Relaxed structures from a DFT study of gaseous Ru(C6H6)(cod); name: (benzene)(1,5-cyclooctadiene)ruthenium

They can include metastable forms and fragments. An ion may have rearranged or come apart. Learned potentials proposed many of the starting structures.

The neutral form of Ru(C6H6)(cod) (14 C, 18 H and 1 Ru atoms, singlet), relaxed in ωB97X-D3(BJ):
33
pbc="F F F"
Ru -0.041 -0.001 -0.699
C 1.258 -0.101 -2.442
C 0.474 -1.296 -2.464
C -0.926 -1.195 -2.388
C -1.535 0.093 -2.279
C -0.76 1.287 -2.396
C 0.64 1.186 -2.483
H 2.347 -0.174 -2.429
H 0.962 -2.273 -2.488
H -1.542 -2.095 -2.336
H -2.615 0.165 -2.138
H -1.247 2.264 -2.366
H 1.258 2.086 -2.506
C 0.956 1.685 1.64
C -0.501 1.404 2.024
C -1.259 0.728 0.882
C -1.389 -0.691 0.779
C -0.758 -1.679 1.746
C 0.735 -1.397 1.957
C 1.354 -0.724 0.731
C 1.47 0.693 0.609
H 1.019 2.689 1.188
H 1.613 1.707 2.531
H -1.006 2.346 2.29
H -0.557 0.776 2.928
H -2.095 1.314 0.481
H -2.316 -1.06 0.321
H -1.306 -1.697 2.708
H -0.873 -2.684 1.308
H 1.268 -2.339 2.164
H 0.896 -0.766 2.846
H 2.137 -1.313 0.237
H 2.338 1.061 0.045

The cation of Ru(C6H6)(cod) (14 C, 18 H and 1 Ru atoms, charge +1, doublet), relaxed in ωB97X-D3(BJ):
33
pbc="F F F"
Ru 0.032 0.235 -0.702
C 1.117 -0.657 -2.412
C -0.023 -1.484 -2.179
C -1.301 -0.901 -2.137
C -1.453 0.505 -2.342
C -0.334 1.302 -2.672
C 0.959 0.72 -2.699
H 2.118 -1.093 -2.387
H 0.104 -2.549 -1.981
H -2.174 -1.514 -1.9
H -2.443 0.962 -2.27
H -0.455 2.376 -2.827
H 1.837 1.343 -2.881
C -1.263 -1.324 1.593
C 0.232 -1.519 1.886
C 1.133 -1.022 0.763
C 1.707 0.251 0.704
C 1.474 1.374 1.692
C 0.009 1.508 2.136
C -0.973 1.182 1.022
C -1.567 -0.062 0.816
H -1.633 -2.176 1.003
H -1.85 -1.327 2.53
H 0.429 -2.589 2.042
H 0.519 -1.024 2.824
H 1.631 -1.804 0.182
H 2.613 0.354 0.095
H 2.134 1.236 2.568
H 1.8 2.313 1.216
H -0.174 2.541 2.467
H -0.202 0.873 3.008
H -1.482 2.041 0.567
H -2.519 -0.072 0.274

The anion of Ru(C6H6)(cod) (14 C, 18 H and 1 Ru atoms, charge -1, doublet), relaxed in ωB97X-D3(BJ):
33
pbc="F F F"
Ru -0.118 0.559 -0.353
C -1.799 1.926 -0.793
C -0.733 2.677 -0.224
C 0.542 2.639 -0.867
C 0.717 1.793 -2.017
C -0.377 1.092 -2.572
C -1.74 1.434 -2.177
H -2.752 1.893 -0.253
H -0.86 3.219 0.718
H 1.405 3.138 -0.416
H 1.729 1.622 -2.398
H -0.198 0.432 -3.427
H -2.549 0.777 -2.512
C -0.602 -2.44 -0.166
C 0.932 -2.327 -0.084
C 1.403 -0.897 -0.364
C 1.613 0.063 0.692
C 1.368 -0.247 2.164
C -0.043 -0.812 2.395
C -1.008 -0.323 1.31
C -1.281 -1.107 0.12
H -0.975 -3.253 0.496
H -0.88 -2.732 -1.194
H 1.396 -3.018 -0.81
H 1.294 -2.66 0.906
H 2.067 -0.807 -1.235
H 2.432 0.783 0.534
H 1.465 0.704 2.717
H 2.147 -0.925 2.576
H -0.022 -1.916 2.423
H -0.41 -0.502 3.39
H -1.855 0.264 1.698
H -2.307 -1.049 -0.277
